Relaxed surfaces of CoRu7 (P-6m2)

Miller indices refer to the conventional cell with roughly a = 5.4 Å, c = 4.2 Å. A slab's termination, or an adsorbate's site, needn't be the most stable one. Unless it was free, the lattice is the bulk crystal's, which may come from another functional.

A (10-10) slab (4 Co and 28 Ru atoms, net moment 0.4 μB), relaxed in r2SCAN with the first 16 atoms held:
32
Lattice="4.2237 0 0 0 5.368 0 0 0 31.51" pbc="T T F"
Co 0 0 11.859
Ru 0 2.684 11.86
Ru 2.112 1.304 12.613
Ru 2.112 4.064 12.613
Ru 0 1.342 14.184
Ru 0 4.026 14.184
Ru 2.112 0 14.957
Ru 2.112 2.684 15.002
Ru 0 0 16.509
Co 0 2.684 16.508
Ru 2.112 1.38 17.262
Ru 2.112 3.988 17.262
Ru 0 1.342 18.832
Ru 0 4.026 18.832
Ru 2.112 2.684 19.606
Ru 2.112 0 19.651
Ru 0 0 7.313
Co 0 2.684 7.366
Ru 2.112 1.398 7.958
Ru 2.112 3.97 7.958
Ru 0 1.33 9.552
Ru 0 4.038 9.552
Ru 2.112 0 10.334
Ru 2.112 2.684 10.294
Co 0 0 21.143
Ru 0 2.684 21.181
Ru 2.112 1.289 21.934
Ru 2.112 4.079 21.934
Ru 0 1.328 23.471
Ru 0 4.04 23.471
Ru 2.112 0 24.189
Ru 2.112 2.684 24.172

A (0001) slab (6 Co and 42 Ru atoms), relaxed in r2SCAN with the first 16 atoms held:
48
Lattice="5.368 0 0 0 9.2977 0 0 0 24.9793" pbc="T T F"
Ru 1.304 0.753 11.434
Ru 4.064 0.753 11.434
Ru 0 3.098 11.434
Ru 2.684 3.143 11.434
Ru 1.38 5.402 11.434
Ru 3.988 5.402 11.434
Ru 2.684 7.747 11.434
Ru 0 7.792 11.434
Co 0 0 13.546
Ru 2.684 0.001 13.546
Ru 1.342 2.324 13.546
Ru 4.026 2.324 13.546
Ru 0 4.65 13.546
Co 2.684 4.648 13.546
Ru 1.342 6.973 13.546
Ru 4.026 6.973 13.546
Ru 1.34 0.775 7.268
Ru 4.028 0.775 7.268
Ru 0 3.094 7.284
Ru 2.684 3.091 7.263
Ru 1.344 5.424 7.268
Ru 4.024 5.424 7.268
Ru 0 7.74 7.263
Ru 2.684 7.743 7.284
Co 0 -0.001 9.302
Ru 1.339 2.323 9.306
Ru 4.029 2.323 9.306
Ru 0 4.642 9.305
Co 2.684 4.648 9.302
Ru 1.345 6.971 9.306
Ru 4.023 6.971 9.306
Ru 2.684 9.291 9.305
Ru 0 3.101 15.641
Ru 2.684 7.75 15.641
Ru 1.308 0.762 15.672
Ru 4.06 0.762 15.672
Ru 2.684 3.144 15.668
Ru 1.376 5.41 15.672
Ru 3.992 5.41 15.672
Ru 0 7.793 15.668
Co 0 0.004 17.694
Ru 2.684 0.027 17.704
Ru 1.369 2.313 17.705
Ru 3.999 2.313 17.705
Ru 0 4.676 17.704
Co 2.684 4.653 17.694
Ru 1.315 6.962 17.705
Ru 4.053 6.962 17.705

A (10-11) slab (8 Co and 56 Ru atoms), relaxed in r2SCAN with the first 24 atoms held:
64
Lattice="6.8305 0 0 2.6118 9.8724 0 0 0 26.4034" pbc="T T F"
Ru 5.022 0.728 11.393
Ru 3.997 3.127 11.394
Ru 2.913 5.664 11.393
Ru 8.719 8.063 11.394
Ru 1.607 2.147 11.9
Ru 7.383 4.614 11.9
Ru 6.328 7.083 11.9
Ru 5.274 9.55 11.9
Ru 0.301 0.128 12.941
Ru 6.047 2.585 12.912
Ru 5.022 5.064 12.941
Ru 3.937 7.521 12.912
Co 3.716 1.588 13.462
Ru 2.661 4.056 13.462
Co 8.437 6.524 13.462
Ru 7.382 8.992 13.462
Ru 1.386 2.011 14.52
Ru 7.131 4.548 14.519
Ru 6.107 6.947 14.52
Ru 5.022 9.484 14.519
Ru 5.825 1.031 15.026
Ru 4.771 3.498 15.026
Ru 3.716 5.967 15.026
Ru 2.662 8.434 15.026
Ru 3.108 1.343 7.352
Co 2.129 3.839 7.392
Ru 7.829 6.279 7.352
Co 6.85 8.776 7.392
Ru 0.785 1.841 8.29
Ru 6.595 4.237 8.282
Ru 5.506 6.777 8.29
Ru 4.485 9.174 8.282
Ru 5.254 0.799 8.781
Ru 4.216 3.242 8.769
Ru 3.145 5.735 8.781
Ru 8.937 8.179 8.769
Ru 2.891 1.239 9.812
Ru 1.81 3.693 9.791
Ru 7.612 6.175 9.812
Ru 6.531 8.629 9.791
Ru 0.537 0.227 10.337
Co 6.329 2.706 10.35
Ru 5.258 5.163 10.337
Co 4.22 7.642 10.35
Ru 3.442 1.473 16.022
Ru 2.428 3.956 16.045
Ru 8.163 6.409 16.022
Ru 7.149 8.892 16.045
Co 1.098 0.466 16.581
Ru 6.881 2.937 16.619
Co 5.819 5.402 16.581
Ru 4.772 7.874 16.619
Ru 5.619 0.915 17.66
Ru 4.544 3.432 17.654
Ru 3.509 5.851 17.66
Ru 2.434 8.368 17.654
Ru 2.149 2.355 18.104
Ru 7.908 4.86 18.1
Ru 6.87 7.292 18.104
Ru 5.798 9.796 18.1
Ru 0.849 0.366 19.051
Ru 6.649 2.838 19.071
Ru 5.57 5.303 19.051
Ru 4.54 7.774 19.071

A (11-21) slab (10 Co and 70 Ru atoms), relaxed in r2SCAN with the first 32 atoms held:
80
Lattice="9.2977 0 0 0 10.0087 0 0 0 24.6465" pbc="T T F"
Ru 2.324 1.406 10.64
Ru 6.973 1.405 10.641
Ru 3.143 3.908 10.64
Ru 7.747 3.908 10.64
Ru 2.324 6.41 10.641
Ru 6.973 6.41 10.64
Ru 3.098 8.912 10.64
Ru 7.792 8.912 10.64
Ru 5.402 3.209 11.741
Ru 0.753 8.213 11.741
Co 0 0.686 11.773
Ru 4.65 0.686 11.773
Ru 0.753 3.168 11.805
Ru 0.001 5.69 11.773
Co 4.648 5.69 11.773
Ru 5.402 8.172 11.805
Ru 3.098 2.468 12.906
Ru 7.792 2.468 12.906
Ru 2.324 4.971 12.905
Ru 6.973 4.97 12.906
Ru 3.143 7.473 12.906
Ru 7.747 7.473 12.906
Ru 2.324 9.975 12.906
Ru 6.973 9.975 12.905
Ru 0.753 1.769 14.006
Co 0 4.251 14.038
Ru 4.65 4.251 14.038
Ru 5.402 6.773 14.006
Ru 0.001 9.255 14.038
Co 4.648 9.255 14.038
Ru 5.402 1.728 14.07
Ru 0.753 6.732 14.07
Ru 0.798 1.006 7.369
Ru 5.363 1.044 7.374
Ru 4.628 3.508 7.409
Co 9.289 3.495 7.445
Ru 0.714 6.048 7.374
Ru 5.447 6.011 7.369
Co 4.64 8.499 7.445
Ru 9.277 8.512 7.409
Ru 3.119 0.329 8.349
Ru 7.768 5.333 8.349
Ru 7.724 0.376 8.365
Ru 2.371 2.846 8.351
Ru 6.943 2.833 8.366
Ru 3.075 5.38 8.365
Ru 2.295 7.837 8.366
Ru 7.02 7.85 8.351
Co 4.631 2.083 9.546
Ru 9.286 2.091 9.523
Ru 0.788 4.648 9.488
Ru 5.396 4.595 9.545
Ru 4.637 7.095 9.523
Co 9.28 7.087 9.546
Ru 0.747 9.599 9.545
Ru 5.437 9.652 9.488
Ru 3.159 1.026 15.197
Ru 7.758 1.034 15.165
Ru 2.315 3.548 15.165
Ru 6.955 3.54 15.176
Ru 3.109 6.038 15.165
Ru 7.808 6.03 15.197
Ru 2.306 8.544 15.176
Ru 6.964 8.552 15.165
Ru 5.393 0.308 16.309
Ru 0.027 2.8 16.341
Co 4.663 2.818 16.267
Ru 0.744 5.312 16.309
Co 0.014 7.822 16.267
Ru 4.676 7.805 16.341
Ru 0.738 0.265 16.374
Ru 5.387 5.269 16.374
Ru 2.359 2.108 17.307
Ru 6.947 2.086 17.313
Ru 3.137 4.585 17.315
Ru 7.713 4.578 17.323
Ru 2.298 7.091 17.313
Ru 7.008 7.112 17.307
Ru 3.064 9.582 17.323
Ru 7.786 9.589 17.315

A (10-12) slab (6 Co and 42 Ru atoms, net moment 0.5 μB), relaxed in r2SCAN with the first 20 atoms held:
48
Lattice="5.368 0 0 0 10.2121 0 0 0 25.6365" pbc="T T F"
Ru 1.342 4.602 10.735
Ru 4.026 4.602 10.735
Ru 0 0.2 11.056
Ru 2.684 0.241 11.074
Co 0 6.718 11.697
Ru 2.684 6.719 11.697
Ru 1.38 2.298 12.009
Ru 3.988 2.298 12.009
Ru 1.342 8.834 12.658
Ru 4.026 8.834 12.658
Ru 2.684 4.433 12.978
Ru 0 4.474 12.997
Ru 0 0.739 13.62
Co 2.684 0.738 13.619
Ru 1.304 6.531 13.931
Ru 4.064 6.531 13.931
Ru 1.342 2.855 14.581
Ru 4.026 2.855 14.581
Ru 0 8.665 14.901
Ru 2.684 8.706 14.92
Ru 0 1.971 7.35
Ru 2.684 1.995 7.349
Ru 2.684 8.496 7.962
Co 0 8.563 8.005
Ru 1.34 4.016 8.244
Ru 4.028 4.016 8.244
Ru 1.353 0.342 8.779
Ru 4.015 0.342 8.779
Ru 0 6.159 9.102
Ru 2.684 6.166 9.159
Ru 0 2.499 9.788
Co 2.684 2.51 9.792
Ru 1.316 8.255 10.089
Ru 4.052 8.255 10.089
Co 0 4.953 15.528
Ru 2.684 4.97 15.518
Ru 1.379 0.545 15.847
Ru 3.989 0.545 15.847
Ru 1.338 7.091 16.529
Ru 4.03 7.091 16.529
Ru 2.684 2.747 16.831
Ru 0 2.767 16.923
Co 2.684 9.197 17.374
Ru 0 9.261 17.393
Ru 1.339 4.839 17.665
Ru 4.029 4.839 17.665
Ru 1.356 1.062 18.279
Ru 4.012 1.062 18.279

A (21-32) slab (8 Co and 56 Ru atoms, net moment 0.4 μB), relaxed in r2SCAN with the first 24 atoms held:
64
Lattice="6.8305 0 0 -1.6068 11.4245 0 0 0 24.7766" pbc="T T F"
Ru 1.828 1.999 10.556
Ru 4.5 7.684 10.594
Co 6.328 0.89 10.812
Ru 2.109 6.603 10.813
Ru 0.803 4.376 11.262
Ru 3.415 10.125 11.288
Ru 5.273 3.264 11.488
Ru 1.055 8.976 11.488
Ru 3.997 1.007 11.945
Ru -0.281 6.747 11.907
Co 4.219 5.637 12.163
Ru 0 11.351 12.164
Ru 2.913 3.448 12.639
Ru 5.525 9.124 12.613
Ru 0.553 2.299 12.839
Ru 3.164 8.012 12.838
Ru 6.047 0.07 13.257
Ru 1.888 5.755 13.296
Ru -0.502 4.674 13.514
Co 2.109 10.385 13.514
Ru 5.022 2.447 13.964
Ru 0.803 8.196 13.99
Ru 2.661 1.335 14.189
Ru 5.274 7.047 14.189
Ru 5.443 1.594 7.337
Ru 1.212 7.311 7.341
Ru 3.112 0.472 7.578
Ru 5.76 6.189 7.606
Ru 4.523 3.951 7.93
Ru 0.299 9.643 7.946
Co 2.18 2.841 8.216
Ru 4.77 8.486 8.225
Ru 0.767 0.667 8.565
Ru 3.351 6.315 8.55
Ru 1.048 5.21 8.783
Ru 3.683 10.912 8.765
Ru -0.244 2.965 9.194
Ru 2.329 8.698 9.162
Ru 4.209 1.867 9.486
Co -0.01 7.607 9.51
Ru 5.512 5.375 9.949
Ru 1.314 11.043 9.925
Ru 3.163 4.242 10.11
Ru -1.064 9.952 10.117
Ru 3.93 4.826 14.631
Ru -0.221 10.517 14.683
Co 1.577 3.715 14.83
Ru 4.197 9.424 14.856
Ru 0.354 1.508 15.328
Ru 2.94 7.187 15.289
Ru 4.787 0.343 15.601
Ru 0.564 6.069 15.597
Ru 6.092 3.856 16.013
Ru 1.82 9.57 15.987
Ru 3.711 2.746 16.216
Co -0.492 8.414 16.179
Ru 2.393 0.549 16.57
Ru 5.015 6.292 16.591
Ru 2.603 5.1 16.802
Ru 5.236 10.776 16.826
Ru 1.348 2.945 17.194
Ru 4.043 8.597 17.231
Co 5.808 1.748 17.376
Ru 1.606 7.528 17.42

A (11-21) slab (10 Co and 70 Ru atoms), relaxed in r2SCAN:
80
Lattice="9.2977 0 0 0 10.0087 0 0 0 25.8111" pbc="T T F"
Ru 0.778 1.009 7.348
Co 9.281 3.494 7.392
Ru 0.737 6.056 7.356
Ru 0.001 8.51 7.394
Ru 7.755 0.357 8.423
Ru 2.323 2.81 8.416
Ru 7.805 5.321 8.426
Ru 2.288 7.83 8.445
Ru 3.12 0.349 8.477
Ru 6.958 2.865 8.464
Ru 3.062 5.374 8.476
Ru 7.046 7.866 8.489
Ru 4.672 7.137 9.442
Ru 5.389 9.675 9.391
Co 4.645 2.139 9.52
Ru 9.296 2.124 9.497
Ru 5.396 4.615 9.461
Ru 0.783 4.682 9.468
Co 9.287 7.111 9.542
Ru 0.749 9.624 9.535
Ru 2.338 1.404 10.635
Ru 6.947 1.407 10.623
Ru 3.143 3.926 10.628
Ru 7.751 3.904 10.645
Ru 2.339 6.408 10.645
Ru 6.965 6.41 10.637
Ru 7.791 8.922 10.631
Ru 3.094 8.916 10.655
Ru 5.406 3.225 11.714
Co 4.659 5.693 11.745
Co 0.005 0.685 11.799
Ru 4.645 0.674 11.75
Ru 0.749 3.165 11.824
Ru 0.007 5.69 11.797
Ru 0.756 8.212 11.766
Ru 5.398 8.166 11.757
Ru 3.103 2.471 12.897
Ru 7.79 2.464 12.907
Ru 2.331 4.97 12.911
Ru 6.98 4.971 12.9
Ru 3.141 7.477 12.904
Ru 7.751 7.47 12.914
Ru 2.319 9.986 12.922
Ru 6.968 9.964 12.89
Ru 5.405 1.729 14.045
Ru 4.656 4.251 14.014
Ru 5.398 6.776 13.987
Co 4.654 9.256 14.013
Ru 0.749 1.775 14.054
Co 0.011 4.248 14.066
Ru 0.757 6.716 14.097
Ru 9.294 9.267 14.061
Ru 3.143 1.019 15.18
Ru 7.743 1.025 15.156
Ru 2.316 3.531 15.174
Ru 6.988 3.533 15.166
Ru 3.102 6.037 15.166
Ru 7.792 6.015 15.183
Ru 2.298 8.534 15.188
Ru 6.987 8.537 15.176
Ru 5.398 0.317 16.276
Co 4.638 2.83 16.269
Ru 0.747 5.326 16.35
Ru 5.432 5.259 16.343
Ru 4.647 7.817 16.314
Co 9.294 7.802 16.292
Ru 0.74 0.265 16.42
Ru 0.023 2.804 16.369
Ru 2.397 2.075 17.322
Ru 7.711 4.567 17.335
Ru 2.309 7.075 17.347
Ru 7.769 9.592 17.334
Ru 6.937 2.111 17.366
Ru 3.156 4.621 17.385
Ru 6.972 7.131 17.396
Ru 3.106 9.584 17.388
Ru 4.65 1.431 18.417
Co 4.632 6.447 18.42
Ru 5.386 3.886 18.455
Ru 5.427 8.932 18.462

A (21-32) slab (8 Co and 56 Ru atoms, net moment 2.4 μB), relaxed in r2SCAN with the first 24 atoms held:
64
Lattice="6.8305 0 0 -1.6068 11.4245 0 0 0 25.4251" pbc="T T F"
Co 4.219 5.637 10.786
Ru 0 11.351 10.787
Ru 5.525 9.124 11.236
Ru 2.913 3.448 11.262
Ru 0.553 2.299 11.462
Ru 3.164 8.012 11.462
Ru 6.047 0.07 11.88
Ru 1.888 5.755 11.919
Ru -0.502 4.674 12.138
Co 2.109 10.385 12.137
Ru 5.022 2.447 12.587
Ru 0.803 8.196 12.613
Ru 2.661 1.335 12.812
Ru 5.274 7.047 12.813
Ru 3.937 4.818 13.231
Ru -0.221 10.503 13.27
Co 1.607 3.709 13.488
Ru 4.219 9.422 13.488
Ru 2.913 7.195 13.938
Ru 0.301 1.519 13.964
Ru 4.771 0.37 14.163
Ru 0.552 6.083 14.163
Ru 6.107 3.826 14.62
Ru 1.828 9.566 14.582
Ru 0.773 0.614 7.325
Ru 3.671 10.966 7.575
Ru -0.305 2.963 7.942
Ru 2.379 8.72 7.975
Ru 4.265 1.797 8.206
Co 0.034 7.656 8.241
Ru 1.253 11.027 8.538
Ru 5.534 5.383 8.606
Ru -1.063 9.957 8.756
Ru 3.186 4.257 8.875
Ru 1.83 2.048 9.108
Ru 4.47 7.707 9.197
Ru 2.141 6.557 9.418
Co 6.334 0.935 9.481
Ru 0.757 4.375 9.851
Ru 3.402 10.125 9.919
Ru 5.254 3.277 10.11
Ru 1.054 8.989 10.125
Ru -0.277 6.722 10.525
Ru 3.976 0.998 10.561
Ru 3.698 2.736 14.841
Co -0.51 8.455 14.828
Ru 2.418 0.512 15.267
Ru 5.062 6.278 15.321
Ru 5.259 10.854 15.506
Ru 2.687 5.092 15.586
Ru 1.325 2.906 15.953
Ru 4.022 8.587 15.991
Co 5.846 1.758 16.147
Ru 1.607 7.468 16.23
Ru 0.291 5.277 16.539
Ru 2.903 11.056 16.701
Ru 4.75 4.103 16.789
Ru 0.562 9.885 16.883
Ru 3.524 1.894 17.213
Ru -0.749 7.687 17.216
Ru 1.118 0.825 17.411
Co 3.674 6.538 17.38
Ru 5.026 10.05 17.86
Ru 2.651 8.912 18.056

A (21-30) slab (6 Co and 42 Ru atoms, net moment 9.6 μB), relaxed in r2SCAN with the first 20 atoms held:
48
Lattice="4.2237 0 0 0 14.2024 0 0 0 24.4182" pbc="T T F"
Ru 0 0.507 10.179
Ru 0 7.609 10.18
Ru 2.112 3.536 10.724
Ru 2.112 10.695 10.774
Ru 0 5.072 11.059
Co 0 12.174 11.058
Ru 2.112 1.015 11.643
Ru 2.112 8.087 11.677
Ru 0 2.536 11.937
Ru 0 9.637 11.936
Ru 2.112 5.622 12.531
Ru 2.112 12.666 12.481
Ru 0 -0.001 12.816
Co 0 7.101 12.815
Ru 2.112 3.015 13.434
Ru 2.112 10.145 13.4
Ru 0 4.565 13.693
Ru 0 11.667 13.694
Ru 2.112 7.593 14.238
Ru 2.112 0.55 14.288
Ru 2.112 6.62 7.364
Ru 2.112 13.703 7.361
Ru 0 1.112 7.621
Co 0 8.062 7.686
Ru 2.112 4.048 8.2
Ru 2.112 11.204 8.175
Ru 0 5.555 8.414
Ru 0 12.705 8.442
Ru 2.112 8.644 8.944
Ru 2.112 1.583 8.988
Ru 0 10.159 9.286
Co 0 3.055 9.362
Ru 2.112 6.068 9.877
Ru 2.112 13.148 9.907
Co 0 2.016 14.524
Ru 0 9.121 14.556
Ru 2.112 5.088 15.162
Ru 2.112 12.14 15.223
Ru 0 6.564 15.458
Ru 0 13.674 15.47
Ru 2.112 2.521 15.981
Ru 2.112 9.687 16.033
Ru 0 3.998 16.236
Co 0 11.121 16.213
Ru 2.112 14.176 16.84
Ru 2.112 7.093 16.852
Ru 0 1.536 17.044
Ru 0 8.659 17.085

A (11-20) slab (4 Co and 28 Ru atoms), relaxed in r2SCAN:
32
Lattice="4.2237 0 0 0 9.2977 0 0 0 25.2324" pbc="T T F"
Ru 0 6.936 7.383
Ru 2.112 8.526 7.351
Ru 0 0.016 8.625
Ru 2.112 1.5 8.617
Ru 2.112 6.142 8.634
Co 0 4.721 8.711
Ru 2.112 3.879 9.848
Ru 0 2.359 9.884
Ru 0 7.007 9.964
Ru 2.112 8.533 9.951
Ru 2.112 1.493 11.246
Ru 0 4.671 11.309
Ru 2.112 6.214 11.309
Co 0 9.283 11.294
Ru 0 2.309 12.547
Ru 2.112 3.891 12.617
Ru 2.112 8.539 12.615
Ru 0 6.957 12.686
Ru 0 0.022 13.924
Ru 2.112 1.565 13.923
Co 0 4.634 13.938
Ru 2.112 6.141 13.986
Ru 0 2.358 15.269
Ru 2.112 3.884 15.282
Ru 0 7.008 15.349
Ru 2.112 8.528 15.384
Co 0 0.072 16.522
Ru 2.112 1.492 16.599
Ru 0 4.665 16.607
Ru 2.112 6.148 16.616
Ru 0 2.288 17.849
Ru 2.112 3.878 17.881

A (31-40) slab (8 Co and 56 Ru atoms, net moment 1.5 μB), relaxed in r2SCAN with the first 24 atoms held:
64
Lattice="4.2237 0 0 0 19.3546 0 0 0 24.5628" pbc="T T F"
Ru 2.112 8.934 10.476
Ru 2.112 18.568 10.488
Ru 0 7.443 10.906
Co 0 17.122 10.906
Ru 2.112 11.548 11.078
Ru 2.112 1.892 11.152
Ru 0 0.372 11.55
Ru 0 10.05 11.551
Ru 2.112 4.424 11.778
Ru 2.112 14.145 11.765
Co 0 2.978 12.195
Ru 0 12.654 12.195
Ru 2.112 7.103 12.441
Ru 2.112 16.759 12.367
Ru 0 5.583 12.839
Ru 0 15.261 12.84
Ru 2.112 0.001 13.054
Ru 2.112 9.635 13.067
Co 0 8.189 13.484
Ru 0 17.865 13.485
Ru 2.112 2.615 13.657
Ru 2.112 12.314 13.73
Ru 0 1.117 14.13
Ru 0 10.794 14.129
Ru 2.112 5.624 7.368
Ru 2.112 15.266 7.372
Ru 0 4.189 7.738
Ru 0 13.674 7.758
Ru 2.112 8.145 7.976
Ru 2.112 17.825 7.976
Ru 0 16.358 8.349
Co 0 6.692 8.397
Ru 2.112 1.074 8.599
Ru 2.112 10.808 8.613
Ru 0 9.311 8.95
Ru 0 18.958 8.974
Ru 2.112 3.685 9.181
Ru 2.112 13.33 9.165
Ru 0 2.25 9.617
Co 0 11.89 9.672
Ru 2.112 6.343 9.786
Ru 2.112 16.045 9.86
Ru 0 4.834 10.248
Ru 0 14.511 10.242
Ru 2.112 5.21 14.353
Ru 2.112 14.854 14.386
Ru 0 3.714 14.738
Co 0 13.418 14.746
Ru 2.112 7.826 14.961
Ru 2.112 17.536 15.053
Ru 0 6.372 15.418
Ru 0 16.027 15.45
Ru 2.112 10.428 15.623
Ru 2.112 0.709 15.652
Ru 0 8.96 15.995
Co 0 18.664 15.957
Ru 2.112 13.053 16.226
Ru 2.112 3.399 16.285
Ru 0 1.851 16.616
Ru 0 11.566 16.595
Ru 2.112 5.897 16.875
Ru 2.112 15.663 16.855
Co 0 4.489 17.155
Ru 0 14.105 17.205

A (31-40) slab (8 Co and 56 Ru atoms, net moment 3.5 μB), relaxed in r2SCAN with the first 24 atoms held:
64
Lattice="4.2237 0 0 0 19.3546 0 0 0 24.5206" pbc="T T F"
Ru 2.112 10.059 10.391
Ru 2.112 0.403 10.464
Ru 0 8.561 10.864
Ru 0 18.238 10.863
Ru 2.112 2.936 11.09
Ru 2.112 12.656 11.078
Co 0 1.489 11.508
Ru 0 11.165 11.508
Ru 2.112 15.27 11.68
Ru 2.112 5.614 11.754
Ru 0 4.094 12.152
Ru 0 13.772 12.153
Ru 2.112 8.146 12.38
Ru 2.112 17.867 12.367
Co 0 6.7 12.797
Ru 0 16.376 12.798
Ru 2.112 1.126 12.97
Ru 2.112 10.825 13.043
Ru 0 9.305 13.442
Ru 0 18.983 13.443
Ru 2.112 3.723 13.657
Ru 2.112 13.357 13.669
Ru 0 2.232 14.087
Co 0 11.911 14.087
Ru 2.112 6.683 7.335
Ru 2.112 16.43 7.289
Ru 0 14.873 7.731
Co 0 5.283 7.781
Ru 2.112 9.3 7.939
Ru 2.112 18.958 7.946
Ru 0 7.847 8.283
Ru 0 17.447 8.308
Ru 2.112 2.204 8.548
Ru 2.112 11.864 8.552
Ru 0 0.753 8.96
Co 0 10.41 8.998
Ru 2.112 4.815 9.101
Ru 2.112 14.523 9.158
Ru 0 3.348 9.549
Ru 0 13.021 9.564
Ru 2.112 7.462 9.78
Ru 2.112 17.063 9.779
Ru 0 5.983 10.242
Co 0 15.631 10.22
Ru 2.112 6.329 14.293
Ru 2.112 16.03 14.345
Ru 0 4.848 14.716
Ru 0 14.519 14.737
Ru 2.112 8.923 14.934
Ru 2.112 18.586 14.96
Co 0 17.138 15.334
Ru 0 7.472 15.397
Ru 2.112 1.893 15.622
Ru 2.112 11.558 15.557
Ru 0 0.378 15.982
Ru 0 10.095 15.958
Ru 2.112 4.42 16.245
Ru 2.112 14.17 16.219
Co 0 3.034 16.517
Ru 0 12.702 16.565
Ru 2.112 7.101 16.841
Ru 2.112 16.795 16.786
Ru 0 5.535 17.201
Ru 0 15.326 17.171

A (21-30) slab (6 Co and 42 Ru atoms, net moment 5.1 μB), relaxed in r2SCAN with the first 20 atoms held:
48
Lattice="4.2237 0 0 0 14.2024 0 0 0 25.2559" pbc="T T F"
Ru 2.112 2.03 10.724
Ru 2.112 9.101 10.758
Ru 0 3.551 11.018
Ru 0 10.652 11.018
Ru 2.112 6.637 11.612
Ru 2.112 13.68 11.562
Ru 0 1.014 11.897
Co 0 8.116 11.896
Ru 2.112 4.029 12.515
Ru 2.112 11.16 12.481
Ru 0 5.579 12.775
Ru 0 12.681 12.775
Ru 2.112 8.608 13.319
Ru 2.112 1.565 13.37
Co 0 3.044 13.653
Ru 0 10.144 13.654
Ru 2.112 6.087 14.238
Ru 2.112 13.159 14.272
Ru 0 0.507 14.532
Ru 0 7.609 14.532
Ru 2.112 12.137 7.296
Ru 0 13.728 7.603
Ru 2.112 2.571 8.163
Ru 2.112 9.674 8.176
Ru 0 11.208 8.4
Co 0 3.996 8.527
Ru 2.112 7.139 9.006
Ru 2.112 14.196 8.989
Ru 0 1.517 9.26
Ru 0 8.629 9.291
Ru 2.112 4.586 9.78
Ru 2.112 11.719 9.832
Ru 0 6.088 10.124
Co 0 13.168 10.146
Ru 2.112 3.532 15.113
Ru 2.112 10.7 15.129
Ru 0 5.046 15.385
Co 0 12.132 15.364
Ru 2.112 1.028 16.005
Ru 2.112 8.091 16.029
Ru 0 9.617 16.243
Ru 0 2.487 16.316
Ru 2.112 12.67 16.773
Ru 2.112 5.645 16.865
Co 0 7.072 17.013
Ru 0 14.069 17.042
Ru 2.112 3.044 17.695
Ru 0 4.619 17.918

A (11-22) slab (8 Co and 56 Ru atoms), relaxed in r2SCAN:
64
Lattice="6.8305 0 0 0 9.2977 0 0 0 27.6981" pbc="T T F"
Ru 3.099 2.317 7.397
Ru 6.551 5.368 7.375
Ru 0.804 3.149 8.111
Ru 4.258 4.625 8.14
Ru 0.794 7.684 8.133
Co 4.254 0.059 8.191
Ru 1.785 5.422 8.831
Ru 1.882 0.715 8.869
Ru 5.239 2.357 8.872
Ru 5.278 6.979 8.875
Ru 6.336 0.028 9.63
Ru 2.895 7.749 9.644
Ru 2.891 3.111 9.747
Co 6.336 4.631 9.752
Ru 3.924 0.761 10.528
Ru 0.557 2.3 10.53
Ru 3.994 5.409 10.549
Ru 0.546 6.973 10.508
Ru 5.012 3.134 11.362
Ru 1.597 4.67 11.366
Ru 5.017 7.769 11.363
Co 1.624 9.295 11.353
Ru 6.116 0.747 12.194
Ru 2.667 2.335 12.21
Ru 6.039 5.413 12.177
Ru 2.668 6.982 12.172
Ru 3.726 0.003 13.012
Ru 0.307 3.107 13.025
Co 3.721 4.648 13.02
Ru 0.299 7.793 13
Ru 1.314 0.761 13.833
Ru 4.782 2.322 13.844
Ru 1.397 5.41 13.865
Ru 4.759 6.971 13.854
Co 5.821 -0.001 14.678
Ru 2.412 3.145 14.698
Ru 5.816 4.652 14.686
Ru 2.404 7.755 14.673
Ru 3.502 0.764 15.521
Ru 0.043 2.333 15.526
Ru 3.426 5.396 15.504
Ru 0.044 6.984 15.488
Ru 1.114 0.021 16.332
Ru 4.524 3.121 16.335
Co 1.087 4.647 16.345
Ru 4.529 7.782 16.336
Ru 5.547 0.76 17.149
Ru 2.165 2.324 17.191
Ru 5.618 5.41 17.17
Ru 2.154 6.949 17.168
Co 3.205 9.28 17.946
Ru 6.651 7.76 17.951
Ru 6.647 3.1 18.054
Ru 3.206 4.677 18.068
Ru 4.263 2.329 18.823
Ru 0.83 5.363 18.829
Ru 4.302 7.006 18.825
Ru 0.926 0.774 18.867
Co 5.288 4.708 19.507
Ru 1.917 3.035 19.565
Ru 1.907 7.798 19.587
Ru 5.284 9.273 19.558
Ru 2.99 0.72 20.323
Ru 6.443 6.966 20.3

A (11-22) slab (8 Co and 56 Ru atoms), relaxed in r2SCAN:
64
Lattice="6.8305 0 0 0 9.2977 0 0 0 27.7448" pbc="T T F"
Ru 6.597 0.795 7.404
Ru 3.196 6.976 7.381
Ru 0.817 7.759 8.146
Ru 0.799 3.082 8.172
Ru 4.266 4.691 8.197
Co 4.317 9.257 8.163
Ru 1.846 5.38 8.828
Ru 1.825 0.798 8.863
Ru 5.27 2.357 8.863
Ru 5.263 6.94 8.883
Ru 2.903 3.07 9.723
Co 6.356 4.672 9.709
Ru 2.915 7.816 9.695
Ru 6.367 9.284 9.768
Ru 3.951 0.767 10.523
Ru 0.548 2.325 10.542
Ru 0.567 6.948 10.537
Ru 3.993 5.393 10.563
Co 1.621 0.013 11.384
Ru 5.009 3.145 11.385
Ru 1.611 4.641 11.38
Ru 5.03 7.737 11.388
Ru 2.664 2.321 12.216
Ru 6.053 5.401 12.186
Ru 2.666 6.979 12.216
Ru 6.106 0.749 12.254
Ru 0.302 3.101 13.04
Co 3.72 4.645 13.035
Ru 0.303 7.79 13.033
Ru 3.721 9.294 13.042
Ru 1.329 0.759 13.843
Ru 4.767 2.327 13.878
Ru 1.382 5.408 13.902
Ru 4.775 6.976 13.867
Ru 2.409 3.142 14.712
Ru 5.821 4.645 14.703
Ru 2.409 7.75 14.705
Co 5.822 9.294 14.71
Ru 0.045 2.33 15.529
Ru 3.436 5.398 15.491
Ru 0.047 6.97 15.529
Ru 3.488 0.752 15.559
Ru 4.512 3.089 16.357
Co 1.09 4.661 16.361
Ru 4.532 7.794 16.36
Ru 1.1 9.29 16.365
Ru 5.549 0.744 17.182
Ru 2.144 2.299 17.207
Ru 5.59 5.416 17.222
Ru 2.163 6.973 17.202
Co 3.186 0.024 18.036
Ru 6.626 3.167 18.049
Ru 3.174 4.635 17.977
Ru 6.639 7.719 18.022
Ru 0.865 0.731 18.917
Ru 4.278 2.291 18.861
Ru 0.885 5.447 18.882
Ru 4.272 7.006 18.882
Ru 5.275 0.043 19.548
Ru 1.894 3.11 19.599
Co 5.225 4.608 19.582
Ru 1.912 7.731 19.573
Ru 2.944 5.443 20.34
Ru 6.346 2.328 20.363
